Relaxed structures from a DFT study of SiH3(NiPr2) adsorbed on bare W(110)

They can include metastable forms and reference structures, such as a clean host or a free molecule. Learned potentials proposed many of the starting structures, and made any amorphous part.

A slab (C6H17NSiW64), relaxed in r2SCAN+rVV10 with the first 32 atoms held:
89
Lattice="10.9511 0 0 -3.6504 10.3248 0 0 0 28" pbc="T T F"
W 0.913 1.291 5
W 3.65 1.291 5
W 6.388 1.291 5
W 9.126 1.291 5
W 0 3.872 5
W 2.738 3.872 5
W 5.476 3.872 5
W 8.213 3.872 5
W -0.913 6.453 5
W 1.825 6.453 5
W 4.563 6.453 5
W 7.301 6.453 5
W -1.825 9.034 5
W 0.913 9.034 5
W 3.65 9.034 5
W 6.388 9.034 5
W 0 0 7.235
W 2.738 0 7.235
W 5.476 0 7.235
W 8.213 0 7.235
W -0.913 2.581 7.235
W 1.825 2.581 7.235
W 4.563 2.581 7.235
W 7.301 2.581 7.235
W -1.825 5.162 7.235
W 0.913 5.162 7.235
W 3.65 5.162 7.235
W 6.388 5.162 7.235
W -2.738 7.744 7.235
W 0 7.744 7.235
W 2.738 7.744 7.235
W 5.476 7.744 7.235
W 0.904 1.27 9.458
W 3.645 1.294 9.485
W 6.381 1.295 9.482
W 9.117 1.292 9.483
W 0 3.86 9.476
W 2.73 3.877 9.463
W 5.469 3.875 9.486
W 8.212 3.873 9.473
W -0.901 6.446 9.484
W 1.837 6.455 9.481
W 4.581 6.467 9.457
W 7.308 6.451 9.475
W -1.82 9.028 9.476
W 0.911 9.035 9.474
W 3.645 9.041 9.485
W 6.39 9.034 9.486
W 10.014 2.577 11.624
W 6.414 5.158 11.643
W -2.734 7.739 11.641
W 5.482 7.747 11.628
W 2.728 7.764 11.632
W -0.898 10.307 11.642
W 7.299 10.32 11.63
W 5.47 0.017 11.651
W 8.209 0.002 11.65
W 1.816 2.55 11.671
W 4.576 2.583 11.673
W 7.288 2.582 11.651
W 0.854 5.191 11.716
W 3.686 5.187 11.681
W 9.115 5.159 11.652
W -0.002 7.753 11.653
H 3.391 5.6 13.402
H 1.619 2.623 13.464
H 0.988 5.099 13.536
Si 2.454 4.105 13.555
H 0.078 3.143 15.025
H 4.487 5.113 14.98
H 1.896 1.271 15.103
N 2.785 3.963 15.218
C 3.911 4.708 15.818
H 5.227 2.995 15.956
C 0.46 3.48 15.994
H 2.809 6.558 16.042
C 2.224 1.676 16.063
H 0.266 4.55 16.079
H 3.288 1.465 16.17
C 1.947 3.177 16.152
C 4.858 3.8 16.595
C 3.421 5.89 16.651
H -0.11 2.958 16.765
H 1.683 1.147 16.851
H 5.715 4.379 16.944
H 4.27 6.457 17.041
H 2.234 3.508 17.154
H 4.38 3.357 17.472
H 2.822 5.561 17.504

A slab (C6H17NSiW64), relaxed in r2SCAN+rVV10 with the first 32 atoms held:
89
Lattice="10.9511 0 0 -3.6504 10.3248 0 0 0 28" pbc="T T F"
W 0.913 1.291 5
W 3.65 1.291 5
W 6.388 1.291 5
W 9.126 1.291 5
W 0 3.872 5
W 2.738 3.872 5
W 5.476 3.872 5
W 8.213 3.872 5
W -0.913 6.453 5
W 1.825 6.453 5
W 4.563 6.453 5
W 7.301 6.453 5
W -1.825 9.034 5
W 0.913 9.034 5
W 3.65 9.034 5
W 6.388 9.034 5
W 0 0 7.235
W 2.738 0 7.235
W 5.476 0 7.235
W 8.213 0 7.235
W -0.913 2.581 7.235
W 1.825 2.581 7.235
W 4.563 2.581 7.235
W 7.301 2.581 7.235
W -1.825 5.162 7.235
W 0.913 5.162 7.235
W 3.65 5.162 7.235
W 6.388 5.162 7.235
W -2.738 7.744 7.235
W 0 7.744 7.235
W 2.738 7.744 7.235
W 5.476 7.744 7.235
W 0.907 1.292 9.481
W 3.644 1.274 9.457
W 6.383 1.296 9.481
W 9.123 1.293 9.478
W -0.003 3.873 9.47
W 2.746 3.868 9.486
W 5.462 3.88 9.466
W 8.206 3.875 9.483
W 1.84 6.445 9.486
W 4.566 6.45 9.489
W -0.909 6.451 9.472
W 7.313 6.464 9.454
W -1.824 9.035 9.482
W 0.921 9.027 9.477
W 3.648 9.034 9.473
W 6.387 9.04 9.477
W 0.002 0.003 11.647
W 8.218 0.018 11.639
W 1.803 2.572 11.615
W 7.327 2.565 11.649
W 10.027 2.577 11.648
W -1.82 5.153 11.637
W 0.883 5.157 11.636
W -2.733 7.744 11.627
W -0.009 7.745 11.626
W 5.487 7.772 11.61
W -0.911 10.323 11.63
W 1.839 10.321 11.635
W 4.57 2.558 11.689
W 3.601 5.186 11.745
W 6.397 5.166 11.685
W 2.737 7.762 11.682
H 4.459 2.512 13.499
H 6.397 5.287 13.479
Si 5.234 4.042 13.649
H 3.483 7.922 13.735
H 2.509 3.291 13.962
H 0.953 5.287 14.022
N 3.707 4.99 14.137
H 1.948 7.098 14.274
H 5.684 7.172 14.356
C 2.956 7.38 14.562
C 2.645 4.075 14.72
H 5.891 3.619 14.918
C 1.294 4.738 14.917
C 3.829 6.216 15.016
H 0.545 3.971 15.115
C 5.241 6.732 15.256
H 2.885 8.139 15.346
H 5.918 5.958 15.622
H 1.286 5.452 15.745
H 3.974 2.766 15.848
C 3.083 3.373 16.003
H 3.454 5.903 15.995
H 5.19 7.521 16.01
H 2.28 2.71 16.331
H 3.283 4.074 16.817

A slab (C6H17NSiW64), relaxed in r2SCAN+rVV10 with the first 32 atoms held:
89
Lattice="10.9511 0 0 -3.6504 10.3248 0 0 0 28" pbc="T T F"
W 0.913 1.291 5
W 3.65 1.291 5
W 6.388 1.291 5
W 9.126 1.291 5
W 0 3.872 5
W 2.738 3.872 5
W 5.476 3.872 5
W 8.213 3.872 5
W -0.913 6.453 5
W 1.825 6.453 5
W 4.563 6.453 5
W 7.301 6.453 5
W -1.825 9.034 5
W 0.913 9.034 5
W 3.65 9.034 5
W 6.388 9.034 5
W 0 0 7.235
W 2.738 0 7.235
W 5.476 0 7.235
W 8.213 0 7.235
W -0.913 2.581 7.235
W 1.825 2.581 7.235
W 4.563 2.581 7.235
W 7.301 2.581 7.235
W -1.825 5.162 7.235
W 0.913 5.162 7.235
W 3.65 5.162 7.235
W 6.388 5.162 7.235
W -2.738 7.744 7.235
W 0 7.744 7.235
W 2.738 7.744 7.235
W 5.476 7.744 7.235
W 0.92 1.305 9.46
W 3.657 1.289 9.482
W 6.392 1.288 9.474
W 9.131 1.285 9.486
W -0.004 3.875 9.482
W 2.739 3.871 9.485
W 5.479 3.865 9.48
W 8.217 3.869 9.471
W 4.554 6.441 9.459
W -0.92 6.459 9.485
W 1.822 6.457 9.483
W 7.291 6.452 9.48
W -1.828 9.045 9.481
W 0.917 9.031 9.472
W 3.658 9.03 9.487
W 6.396 9.029 9.46
W 8.18 0.027 11.643
W -0.913 2.605 11.646
W 1.834 2.579 11.633
W 4.57 2.578 11.642
W 7.317 2.584 11.641
W 0.935 5.147 11.643
W 3.658 5.157 11.633
W 6.396 5.157 11.631
W 2.719 7.74 11.649
W -0.904 10.319 11.631
W 1.829 10.31 11.639
W 0 0.024 11.695
W -1.82 5.154 11.669
W -2.733 7.731 11.698
W 0.006 7.74 11.667
W 5.458 7.737 11.705
H -1.449 6.834 12.782
H 10.699 0.148 13.503
H 5.131 8.041 13.463
Si 6.746 8.793 13.564
H 1.62 0.205 14.868
H 6.129 6.706 14.965
N 6.869 8.615 15.247
H 10.156 1.071 15.376
H 8.495 6.462 15.554
H -1.449 9.086 15.705
C 6.515 7.294 15.806
C -2.069 9.979 15.811
C 7.447 9.606 16.177
C 10.206 0.512 16.313
C 7.742 6.56 16.338
H 4.518 7.88 16.399
H 9.191 0.226 16.593
H 2.015 0.291 16.585
H 7.463 5.56 16.674
C 5.396 7.402 16.837
H -0.349 1.184 17.078
H 5.111 6.407 17.184
H 8.191 7.082 17.187
H 7.476 9.113 17.152
H 5.706 7.982 17.709

A slab (C6H17NSiW64), relaxed in rev-vdW-DF2 with the first 32 atoms held:
89
Lattice="10.9873 0 0 -3.6624 10.3589 0 0 0 28.0924" pbc="T T F"
W 0.916 1.295 5.016
W 3.662 1.295 5.016
W 6.409 1.295 5.016
W 9.156 1.295 5.016
W 0 3.885 5.016
W 2.747 3.885 5.016
W 5.494 3.885 5.016
W 8.24 3.885 5.016
W -0.916 6.474 5.016
W 1.831 6.474 5.016
W 4.578 6.474 5.016
W 7.325 6.474 5.016
W -1.831 9.064 5.016
W 0.916 9.064 5.016
W 3.662 9.064 5.016
W 6.409 9.064 5.016
W 0 0 7.259
W 2.747 0 7.259
W 5.494 0 7.259
W 8.24 0 7.259
W -0.916 2.59 7.259
W 1.831 2.59 7.259
W 4.578 2.59 7.259
W 7.325 2.59 7.259
W -1.831 5.179 7.259
W 0.916 5.179 7.259
W 3.662 5.179 7.259
W 6.409 5.179 7.259
W -2.747 7.77 7.259
W 0 7.77 7.259
W 2.747 7.77 7.259
W 5.494 7.77 7.259
W 0.908 1.274 9.484
W 3.657 1.298 9.511
W 6.402 1.299 9.51
W 9.147 1.296 9.511
W 0.001 3.873 9.504
W 2.739 3.889 9.49
W 5.487 3.888 9.513
W 8.239 3.886 9.501
W -0.902 6.466 9.512
W 1.844 6.475 9.509
W 4.597 6.489 9.483
W 7.333 6.472 9.502
W -1.826 9.058 9.504
W 0.914 9.065 9.503
W 3.657 9.071 9.512
W 6.411 9.064 9.514
W 5.488 0.016 11.685
W 8.237 0.002 11.684
W 1.822 2.555 11.7
W 4.592 2.59 11.701
W 7.312 2.591 11.684
W 10.044 2.582 11.656
W 0.855 5.213 11.742
W 3.701 5.204 11.71
W 6.435 5.177 11.677
W 9.144 5.174 11.685
W -2.742 7.764 11.674
W 0 7.78 11.685
W 2.741 7.794 11.662
W 5.503 7.775 11.662
W -0.904 10.34 11.675
W 7.321 10.351 11.664
H 3.413 5.617 13.446
H 1.602 2.637 13.505
Si 2.462 4.12 13.597
H 1 5.112 13.58
H 4.542 5.083 14.992
H 1.828 1.289 15.15
H 0.068 3.233 15.112
N 2.814 3.964 15.266
C 3.974 4.681 15.848
H 5.262 2.929 15.932
C 2.19 1.683 16.111
C 0.481 3.554 16.082
H 2.914 6.562 16.112
H 3.256 1.433 16.199
C 1.965 3.198 16.212
H 0.324 4.638 16.177
C 4.924 3.74 16.593
C 3.532 5.871 16.704
H 1.643 1.165 16.914
H -0.098 3.045 16.867
H 5.809 4.301 16.928
H 4.409 6.423 17.076
H 2.282 3.513 17.22
H 4.457 3.295 17.484
H 2.946 5.549 17.579

A slab (C6H17NSiW64), relaxed in vdW-DF2 with the first 32 atoms held:
89
Lattice="11.2424 0 0 -3.7475 10.5994 0 0 0 28.7448" pbc="T T F"
W 0.937 1.325 5.133
W 3.747 1.325 5.133
W 6.558 1.325 5.133
W 9.369 1.325 5.133
W 0 3.975 5.133
W 2.811 3.975 5.133
W 5.622 3.975 5.133
W 8.431 3.975 5.133
W -0.937 6.625 5.133
W 1.873 6.625 5.133
W 4.684 6.625 5.133
W 7.495 6.625 5.133
W -1.874 9.274 5.133
W 0.937 9.274 5.133
W 3.747 9.274 5.133
W 6.558 9.274 5.133
W 0 0 7.428
W 2.811 0 7.428
W 5.622 0 7.428
W 8.431 0 7.428
W -0.937 2.65 7.428
W 1.873 2.65 7.428
W 4.684 2.65 7.428
W 7.495 2.65 7.428
W -1.874 5.299 7.428
W 0.937 5.299 7.428
W 3.747 5.299 7.428
W 6.558 5.299 7.428
W -2.811 7.95 7.428
W 0 7.95 7.428
W 2.811 7.95 7.428
W 5.622 7.95 7.428
W 0.931 1.305 9.709
W 3.74 1.329 9.735
W 6.552 1.328 9.732
W 9.361 1.327 9.734
W 0.005 3.964 9.735
W 2.801 3.98 9.724
W 5.613 3.98 9.736
W 8.43 3.977 9.723
W -0.923 6.615 9.736
W 1.887 6.622 9.738
W 4.702 6.637 9.708
W 7.503 6.623 9.726
W -1.869 9.269 9.727
W 0.935 9.276 9.724
W 3.742 9.281 9.735
W 6.559 9.274 9.738
W 10.278 2.639 11.928
W 6.579 5.297 11.95
W -2.805 7.945 11.949
W 2.809 7.979 11.931
W 5.63 7.957 11.937
W -0.927 10.585 11.948
W 7.49 10.591 11.938
W 5.615 0.016 11.958
W 8.43 0.002 11.959
W 1.87 2.614 11.992
W 4.708 2.639 11.965
W 7.481 2.652 11.958
W 0.863 5.35 12.029
W 3.786 5.314 12.001
W 9.355 5.293 11.959
W 0.001 7.964 11.958
H 1.637 2.768 13.815
H 3.52 5.616 13.787
Si 2.502 4.223 13.937
H 1.094 5.185 13.901
H 4.658 5.085 15.356
H 1.704 1.381 15.514
H 0.055 3.443 15.567
N 2.875 4.029 15.615
H 5.304 2.857 16.194
C 4.099 4.677 16.2
H 3.179 1.432 16.486
C 2.133 1.741 16.452
C 0.522 3.723 16.515
C 2 3.277 16.584
H 0.435 4.806 16.631
H 3.142 6.599 16.58
C 5.034 3.657 16.887
C 3.742 5.864 17.122
H 5.952 4.16 17.203
H 1.601 1.251 17.273
H -0.047 3.241 17.314
H 4.653 6.356 17.472
H 2.362 3.548 17.578
H 4.58 3.21 17.774
H 3.178 5.543 18.002

A slab (C6H17NSiW64), relaxed in rev-vdW-DF2 with the first 32 atoms held:
89
Lattice="10.9873 0 0 -3.6624 10.3589 0 0 0 28.0924" pbc="T T F"
W 0.916 1.295 5.016
W 3.662 1.295 5.016
W 6.409 1.295 5.016
W 9.156 1.295 5.016
W 0 3.885 5.016
W 2.747 3.885 5.016
W 5.494 3.885 5.016
W 8.24 3.885 5.016
W -0.916 6.474 5.016
W 1.831 6.474 5.016
W 4.578 6.474 5.016
W 7.325 6.474 5.016
W -1.831 9.064 5.016
W 0.916 9.064 5.016
W 3.662 9.064 5.016
W 6.409 9.064 5.016
W 0 0 7.259
W 2.747 0 7.259
W 5.494 0 7.259
W 8.24 0 7.259
W -0.916 2.59 7.259
W 1.831 2.59 7.259
W 4.578 2.59 7.259
W 7.325 2.59 7.259
W -1.831 5.179 7.259
W 0.916 5.179 7.259
W 3.662 5.179 7.259
W 6.409 5.179 7.259
W -2.747 7.77 7.259
W 0 7.77 7.259
W 2.747 7.77 7.259
W 5.494 7.77 7.259
W 0.904 1.288 9.499
W 3.648 1.302 9.505
W 6.396 1.311 9.516
W 9.148 1.301 9.514
W -0.003 3.863 9.493
W 2.749 3.88 9.529
W 5.49 3.89 9.515
W 8.244 3.883 9.497
W -0.906 6.47 9.511
W 1.841 6.467 9.489
W 4.572 6.483 9.501
W 7.329 6.477 9.497
W -1.829 9.057 9.506
W 0.922 9.06 9.502
W 3.668 9.08 9.479
W 6.412 9.063 9.508
W 5.512 7.788 11.645
W -0.927 10.327 11.646
W 10.982 0.003 11.673
W 1.84 2.598 11.712
W 7.288 2.557 11.716
W 10.058 2.588 11.665
W 0.894 5.182 11.725
W 3.728 5.202 11.737
W 6.439 5.207 11.654
W 9.149 5.175 11.661
W -2.742 7.774 11.68
W -0.028 7.773 11.686
W 2.741 7.788 11.719
W 1.796 10.338 11.652
W 4.562 10.353 11.66
W 4.546 2.583 11.8
H 5.963 2.637 13.067
H 1.027 4.909 13.515
H 2.887 7.796 13.544
H 2.12 2.545 13.706
C 3.26 2.761 13.689
Si 2.064 6.287 13.687
H 6.25 4.815 13.909
N 3.597 5.295 14.062
H 4.793 7.001 14.097
H 3.599 1.847 14.211
C 3.448 3.925 14.687
C 6.033 5.423 14.816
C 4.676 6.115 14.75
H 6.828 6.173 14.921
H 1.431 6.684 14.985
H 4.423 3.722 15.154
H 1.367 3.93 15.373
H 6.117 4.715 15.656
C 2.383 3.858 15.791
C 4.298 6.628 16.143
H 3.335 7.156 16.148
H 2.458 2.886 16.302
H 2.501 4.648 16.543
H 5.071 7.338 16.474
H 4.26 5.816 16.883

A slab (C6H17NSiW64), relaxed in vdW-DF2 with the first 32 atoms held:
89
Lattice="11.2424 0 0 -3.7475 10.5994 0 0 0 28.7448" pbc="T T F"
W 0.937 1.325 5.133
W 3.747 1.325 5.133
W 6.558 1.325 5.133
W 9.369 1.325 5.133
W 0 3.975 5.133
W 2.811 3.975 5.133
W 5.622 3.975 5.133
W 8.431 3.975 5.133
W -0.937 6.625 5.133
W 1.873 6.625 5.133
W 4.684 6.625 5.133
W 7.495 6.625 5.133
W -1.874 9.274 5.133
W 0.937 9.274 5.133
W 3.747 9.274 5.133
W 6.558 9.274 5.133
W 0 0 7.428
W 2.811 0 7.428
W 5.622 0 7.428
W 8.431 0 7.428
W -0.937 2.65 7.428
W 1.873 2.65 7.428
W 4.684 2.65 7.428
W 7.495 2.65 7.428
W -1.874 5.299 7.428
W 0.937 5.299 7.428
W 3.747 5.299 7.428
W 6.558 5.299 7.428
W -2.811 7.95 7.428
W 0 7.95 7.428
W 2.811 7.95 7.428
W 5.622 7.95 7.428
W 0.925 1.319 9.722
W 3.734 1.334 9.731
W 6.541 1.345 9.745
W 9.359 1.332 9.738
W -0.001 3.954 9.718
W 5.618 3.978 9.739
W 8.439 3.971 9.717
W -0.924 6.618 9.736
W 1.885 6.617 9.723
W 4.673 6.636 9.725
W 7.5 6.627 9.718
W -1.872 9.268 9.728
W 0.947 9.268 9.726
W 3.751 9.29 9.705
W 6.561 9.274 9.73
W 2.815 3.969 9.762
W 11.233 0.001 11.945
W 10.286 2.646 11.935
W 6.593 5.339 11.909
W 9.366 5.292 11.935
W 5.64 7.976 11.914
W -0.952 10.562 11.914
W 1.834 10.568 11.923
W 4.665 10.595 11.933
W 7.455 2.618 11.997
W 1.875 2.653 11.978
W 0.913 5.306 12.016
W 3.835 5.323 12.009
W -2.805 7.954 11.955
W -0.037 7.956 11.955
W 2.801 7.964 12.017
W 4.649 2.647 12.101
H 6.115 2.733 13.351
H 1.077 5.059 13.832
H 2.921 7.905 13.868
H 2.224 2.623 14.034
Si 2.122 6.403 14.032
C 3.341 2.836 14.057
H 6.386 5.032 14.433
N 3.649 5.413 14.46
H 3.69 1.934 14.571
H 4.861 7.125 14.565
C 3.506 4.007 15.073
C 4.718 6.254 15.207
C 6.087 5.562 15.344
H 1.452 6.824 15.289
H 4.467 3.814 15.548
H 6.846 6.32 15.547
H 1.415 3.991 15.755
C 2.42 3.915 16.177
H 6.114 4.836 16.16
C 4.274 6.778 16.593
H 3.318 7.3 16.557
H 2.497 2.943 16.67
H 2.53 4.688 16.936
H 5.027 7.486 16.949
H 4.205 5.974 17.329
